Relaxed structures from a DFT study of a vacancy of Hf in HfO2 (P21/c)

They can include metastable forms and reference structures, such as a clean host or a free molecule. Learned potentials proposed many of the starting structures, and made any amorphous part.

A periodic cell (Hf47O96, charge -4), relaxed in HSE06:
143
Lattice="-4.2463 10.3485 -5.2284 4.2463 10.3485 5.2284 11.134 -5.1742 -5.2284" pbc="T T T"
Hf 7.785 7.55 -8.937
O 6.227 6.464 -8.006
O 6.718 9.079 -7.785
O 6.682 3.927 -7.717
O 3.369 6.877 -7.068
O 8.536 6.901 -7.05
O 8.527 1.7 -7.044
Hf -0.012 7.973 -6.76
Hf 5.113 2.825 -6.741
Hf 5.137 7.965 -6.723
Hf 7.329 0.189 -6.321
Hf 2.232 5.392 -6.314
Hf 7.312 10.523 -6.299
Hf 2.219 10.552 -6.303
Hf 7.347 5.451 -6.209
O 9.086 4.277 -6.076
O 9.093 9.516 -6.069
O 9.077 -0.885 -6.033
O 3.88 4.251 -6.01
O 3.821 9.383 -5.999
O -1.192 9.49 -6.047
O 5.613 6.382 -5.491
O 10.911 -3.837 -5.369
O 0.629 6.5 -5.351
O 5.766 1.326 -5.341
O 10.893 1.325 -5.339
O 10.906 6.512 -5.343
O 6.156 9.136 -5.278
O 0.636 11.672 -5.344
O 5.763 11.724 -5.339
O 10.927 11.726 -5.339
O 6.245 3.812 -5.11
O 1.088 9.005 -5.11
O 8.088 0.854 -4.432
O 8.083 5.909 -4.429
O 2.931 6.038 -4.421
O -2.166 11.216 -4.435
O 2.96 11.213 -4.426
O 8.088 11.251 -4.445
Hf 9.741 4.977 -4.162
Hf 9.804 -0.231 -4.143
Hf 4.744 5.055 -4.125
Hf -0.455 10.132 -4.141
Hf 4.723 10.071 -4.145
Hf 9.79 10.113 -4.128
Hf 9.815 15.324 -4.123
Hf 6.902 2.362 -3.704
Hf 12.017 2.378 -3.684
Hf 1.774 7.541 -3.694
Hf 12.008 7.558 -3.688
Hf 1.784 12.704 -3.708
Hf 6.902 12.73 -3.716
Hf 12.013 12.728 -3.684
O 8.608 -1.696 -3.402
O 8.655 3.389 -3.429
O 3.508 3.487 -3.401
O -1.628 8.616 -3.439
O 3.457 8.621 -3.421
O 8.749 8.682 -3.406
O -1.615 13.798 -3.426
O 3.493 13.792 -3.421
O 8.613 13.846 -3.402
O 5.329 11.678 -2.759
O 10.458 1.23 -2.723
O 5.323 1.251 -2.732
O 0.185 6.417 -2.738
O 10.471 6.42 -2.721
O 0.206 11.601 -2.732
O 10.445 11.609 -2.717
O 5.299 16.8 -2.737
O 5.108 6.298 -2.561
O 5.787 -1.253 -2.503
O 0.692 3.928 -2.506
O 5.865 3.875 -2.505
O 10.94 3.906 -2.475
O 0.667 9.098 -2.505
O 11.072 9.108 -2.509
O 0.687 14.271 -2.501
O 5.794 14.301 -2.508
O 5.655 9.236 -2.435
O 2.523 1.731 -1.805
O 7.655 1.677 -1.816
O 12.763 1.739 -1.81
O 2.459 6.929 -1.789
O 12.802 6.869 -1.829
O 2.514 12.063 -1.81
O 7.645 12.066 -1.831
O 2.497 17.266 -1.78
O 7.614 6.875 -1.564
Hf 4.298 7.957 -1.576
Hf 9.204 7.96 -1.637
Hf -0.88 2.802 -1.546
Hf 4.254 2.823 -1.543
Hf 9.36 2.807 -1.52
Hf -0.888 7.97 -1.527
Hf -0.896 13.158 -1.522
Hf 4.24 13.151 -1.547
Hf 1.337 0.221 -1.098
Hf 1.344 5.403 -1.084
Hf 6.43 5.425 -1.109
Hf 11.573 5.407 -1.082
Hf 1.343 10.547 -1.069
Hf 6.443 10.573 -1.113
Hf 1.322 15.746 -1.078
O 3.052 4.311 -0.795
O 8.172 4.277 -0.795
O 13.307 4.31 -0.784
O 3.044 9.465 -0.786
O 8.168 9.521 -0.798
O 3.053 14.665 -0.819
O 10.034 6.492 -0.097
O 4.886 11.682 -0.129
O 4.872 6.523 -0.039
O 0.251 3.837 0.093
O 5.344 3.822 0.117
O 10.507 3.863 0.119
O 0.261 9.003 0.106
O 5.377 9.018 0.142
O 10.486 9.028 0.116
O 0.255 14.195 0.097
O 5.354 14.183 0.109
O 0.247 19.393 0.129
O 2.067 6.039 0.819
O 12.359 6.084 0.787
O 2.085 11.229 0.801
O 7.203 11.235 0.816
O 2.069 16.384 0.815
O 7.139 5.97 0.9
Hf 3.804 4.964 1.093
Hf 8.906 4.976 1.074
Hf 3.797 10.125 1.069
Hf 8.919 10.128 1.072
Hf 3.793 15.306 1.076
Hf 6.01 7.535 1.535
Hf 11.136 7.553 1.513
Hf 6.055 12.741 1.523
O 2.61 8.641 1.819
O 7.733 8.624 1.803
O 2.639 13.789 1.791
O 4.433 6.427 2.529
O 4.475 11.607 2.483
O 4.916 9.094 2.741
Hf 3.334 7.984 3.714

A periodic cell (Hf47O96, charge -4), relaxed in DD-r2SCAN (22% exact exchange):
143
Lattice="-4.2408 10.328 -5.2028 4.2408 10.328 5.2028 11.0645 -5.164 -5.2028" pbc="T T T"
Hf 7.719 7.536 -8.893
O 6.166 6.448 -7.96
O 6.632 3.923 -7.682
O 6.667 9.063 -7.75
O 8.447 1.719 -6.988
O 3.317 6.884 -7.014
O 8.458 6.906 -6.996
Hf 5.069 2.814 -6.708
Hf 5.093 7.946 -6.688
Hf -0.033 7.953 -6.726
Hf 7.271 0.185 -6.288
Hf 2.198 5.378 -6.283
Hf 2.185 10.529 -6.271
Hf 7.258 10.497 -6.268
Hf 7.288 5.438 -6.177
O 9.04 4.299 -6.064
O 9.045 9.517 -6.057
O 9.028 -0.862 -6.022
O 3.854 4.261 -6
O 3.801 9.39 -5.993
O -1.19 9.493 -6.037
O 5.563 6.373 -5.457
O 10.834 -3.829 -5.337
O 5.716 1.325 -5.307
O 10.816 1.324 -5.307
O 0.602 6.49 -5.318
O 10.827 6.499 -5.308
O 0.607 11.652 -5.311
O 5.71 11.699 -5.309
O 10.848 11.7 -5.306
O 6.117 9.11 -5.249
O 6.201 3.8 -5.092
O 1.073 8.985 -5.089
O 8.017 0.826 -4.388
O 8.004 5.866 -4.376
O 2.887 6.004 -4.382
O -2.185 11.171 -4.395
O 2.914 11.168 -4.385
O 8.018 11.201 -4.4
Hf 9.744 -0.229 -4.122
Hf 4.707 5.043 -4.104
Hf 9.681 4.971 -4.137
Hf -0.466 10.114 -4.119
Hf 4.69 10.053 -4.124
Hf 9.728 10.089 -4.105
Hf 9.755 15.296 -4.103
Hf 6.856 2.36 -3.687
Hf 11.944 2.375 -3.666
Hf 1.753 7.528 -3.675
Hf 11.933 7.545 -3.669
Hf 1.761 12.681 -3.689
Hf 6.853 12.706 -3.697
Hf 11.939 12.704 -3.666
O 8.57 -1.717 -3.406
O 8.62 3.353 -3.435
O 3.49 3.459 -3.402
O -1.618 8.577 -3.439
O 3.443 8.585 -3.422
O 8.719 8.621 -3.414
O -1.605 13.748 -3.425
O 3.483 13.737 -3.427
O 8.577 13.794 -3.407
O 5.28 1.245 -2.712
O 10.391 1.224 -2.703
O 0.169 6.402 -2.717
O 10.401 6.404 -2.698
O 0.188 11.574 -2.711
O 5.288 11.65 -2.739
O 10.378 11.583 -2.698
O 5.258 16.761 -2.717
O 5.756 -1.25 -2.495
O 0.684 3.922 -2.499
O 5.83 3.869 -2.498
O 10.882 3.901 -2.47
O 5.073 6.28 -2.548
O 0.66 9.08 -2.496
O 11.012 9.095 -2.499
O 0.681 14.243 -2.494
O 5.763 14.273 -2.502
O 5.63 9.216 -2.43
O 2.487 1.748 -1.778
O 7.593 1.699 -1.785
O 12.678 1.756 -1.779
O 2.433 6.93 -1.763
O 12.717 6.876 -1.8
O 2.48 12.059 -1.781
O 7.583 12.066 -1.802
O 2.462 17.254 -1.752
Hf 4.279 7.938 -1.57
Hf 9.148 7.94 -1.624
Hf -0.881 2.792 -1.538
Hf 4.227 2.812 -1.535
Hf 9.31 2.796 -1.513
O 7.525 6.919 -1.491
Hf -0.89 7.952 -1.517
Hf -0.896 13.127 -1.512
Hf 4.215 13.12 -1.538
Hf 1.324 0.216 -1.094
Hf 1.332 5.39 -1.079
Hf 6.391 5.409 -1.102
Hf 11.509 5.391 -1.077
Hf 1.329 10.521 -1.063
Hf 6.406 10.547 -1.109
Hf 1.309 15.711 -1.074
O 3.045 4.319 -0.806
O 8.146 4.301 -0.819
O 13.253 4.322 -0.8
O 3.038 9.463 -0.799
O 8.151 9.539 -0.821
O 3.049 14.657 -0.835
O 9.973 6.479 -0.093
O 4.854 11.66 -0.123
O 4.838 6.51 -0.035
O 0.254 3.825 0.088
O 5.325 3.814 0.109
O 10.458 3.85 0.113
O 0.263 8.981 0.103
O 5.357 8.998 0.135
O 10.438 9.004 0.109
O 0.26 14.163 0.092
O 5.332 14.153 0.103
O 0.251 19.349 0.122
O 2.043 6.006 0.834
O 12.282 6.047 0.803
O 2.06 11.184 0.817
O 7.151 11.188 0.834
O 2.045 16.331 0.829
O 7.082 5.922 0.926
Hf 3.788 4.956 1.09
Hf 8.863 4.969 1.071
Hf 3.781 10.106 1.064
Hf 8.879 10.111 1.067
Hf 3.776 15.278 1.072
Hf 5.985 7.521 1.524
Hf 11.083 7.54 1.506
Hf 6.024 12.717 1.515
O 2.614 8.601 1.793
O 7.716 8.581 1.77
O 2.642 13.741 1.765
O 4.41 6.411 2.522
O 4.45 11.58 2.477
O 4.906 9.076 2.72
Hf 3.329 7.963 3.697

A periodic cell (Hf47O96, charge -4), relaxed in r2SCAN:
143
Lattice="-4.2421 10.3633 -5.2226 4.2421 10.3633 5.2226 11.0983 -5.1817 -5.2226" pbc="T T T"
Hf 7.748 7.557 -8.928
O 6.189 6.469 -7.99
O 6.698 9.093 -7.775
O 6.662 3.937 -7.709
O 8.479 1.724 -7.013
O 3.337 6.909 -7.037
O 8.49 6.93 -7.02
Hf 5.093 2.828 -6.732
Hf -0.019 7.985 -6.75
Hf 5.118 7.976 -6.711
Hf 7.295 0.19 -6.315
Hf 2.212 5.402 -6.308
Hf 7.281 10.537 -6.293
Hf 2.2 10.57 -6.297
Hf 7.314 5.461 -6.201
O 9.067 4.312 -6.088
O -1.186 9.523 -6.061
O 9.071 9.547 -6.08
O 9.056 -0.864 -6.046
O 3.872 4.277 -6.027
O 3.82 9.422 -6.017
O 5.583 6.399 -5.474
O 10.864 -3.841 -5.358
O 5.733 1.33 -5.33
O 10.846 1.329 -5.329
O 0.609 6.512 -5.34
O 10.857 6.522 -5.331
O 6.145 9.139 -5.262
O 0.613 11.692 -5.334
O 5.727 11.739 -5.331
O 10.878 11.741 -5.329
O 6.228 3.814 -5.108
O 1.088 9.015 -5.107
O 8.044 0.83 -4.403
O 8.032 5.894 -4.395
O 2.903 6.025 -4.397
O -2.181 11.21 -4.409
O 2.931 11.207 -4.401
O 8.045 11.239 -4.415
Hf 9.709 4.984 -4.152
Hf 9.774 -0.235 -4.135
Hf 4.728 5.058 -4.118
Hf -0.458 10.144 -4.133
Hf 4.71 10.083 -4.138
Hf 9.758 10.118 -4.119
Hf 9.786 15.342 -4.116
Hf 6.875 2.363 -3.703
Hf 11.975 2.378 -3.681
Hf 1.761 7.549 -3.69
Hf 11.965 7.566 -3.685
Hf 1.769 12.718 -3.705
Hf 6.874 12.744 -3.713
Hf 11.97 12.743 -3.681
O -1.619 8.608 -3.453
O 8.593 -1.723 -3.42
O 8.641 3.369 -3.448
O 3.503 3.472 -3.418
O 3.456 8.614 -3.436
O 8.735 8.652 -3.427
O -1.606 13.796 -3.44
O 3.492 13.788 -3.44
O 8.6 13.84 -3.422
O 5.3 11.687 -2.751
O 5.293 1.25 -2.725
O 10.416 1.227 -2.715
O 0.17 6.424 -2.729
O 10.427 6.426 -2.712
O 0.19 11.613 -2.723
O 10.402 11.621 -2.71
O 5.271 16.818 -2.73
O 5.087 6.307 -2.562
O 5.777 -1.254 -2.503
O 0.693 3.936 -2.505
O 5.851 3.885 -2.506
O 10.914 3.915 -2.476
O 0.67 9.112 -2.504
O 11.045 9.126 -2.508
O 0.689 14.293 -2.501
O 5.783 14.322 -2.509
O 5.656 9.243 -2.439
O 7.616 1.704 -1.791
O 2.498 1.753 -1.782
O 12.711 1.761 -1.783
O 12.75 6.9 -1.804
O 2.444 6.954 -1.769
O 2.49 12.1 -1.786
O 7.606 12.106 -1.808
O 2.474 17.31 -1.759
Hf 4.293 7.969 -1.573
Hf 9.174 7.972 -1.629
Hf -0.879 2.807 -1.541
Hf 4.24 2.827 -1.539
Hf 9.335 2.812 -1.517
O 7.556 6.93 -1.519
Hf -0.887 7.984 -1.52
Hf -0.893 13.177 -1.518
Hf 4.227 13.17 -1.542
Hf 1.327 0.221 -1.099
Hf 1.334 5.413 -1.085
Hf 6.406 5.433 -1.109
Hf 11.536 5.414 -1.082
Hf 1.333 10.562 -1.068
Hf 6.42 10.59 -1.113
Hf 1.312 15.77 -1.079
O 3.052 4.335 -0.812
O 8.162 4.312 -0.82
O 13.283 4.337 -0.804
O 3.045 9.496 -0.804
O 8.164 9.565 -0.823
O 3.054 14.706 -0.838
O 9.994 6.501 -0.096
O 4.861 11.701 -0.125
O 4.847 6.533 -0.038
O 0.258 3.838 0.092
O 5.341 3.826 0.112
O 10.486 3.862 0.116
O 0.267 9.012 0.105
O 5.372 9.027 0.136
O 10.464 9.034 0.11
O 0.263 14.211 0.094
O 5.347 14.2 0.106
O 0.255 19.415 0.125
O 2.049 6.028 0.839
O 12.31 6.068 0.81
O 2.065 11.222 0.823
O 7.169 11.227 0.838
O 2.05 16.388 0.834
O 7.105 5.952 0.923
Hf 3.797 4.968 1.095
Hf 8.884 4.981 1.077
Hf 3.789 10.136 1.07
Hf 8.899 10.141 1.073
Hf 3.785 15.325 1.078
Hf 5.994 7.543 1.53
Hf 11.104 7.561 1.51
Hf 6.035 12.756 1.52
O 2.615 8.63 1.798
O 7.728 8.613 1.778
O 2.643 13.788 1.77
O 4.413 6.432 2.529
O 4.453 11.619 2.484
O 4.916 9.107 2.733
Hf 3.331 7.995 3.713
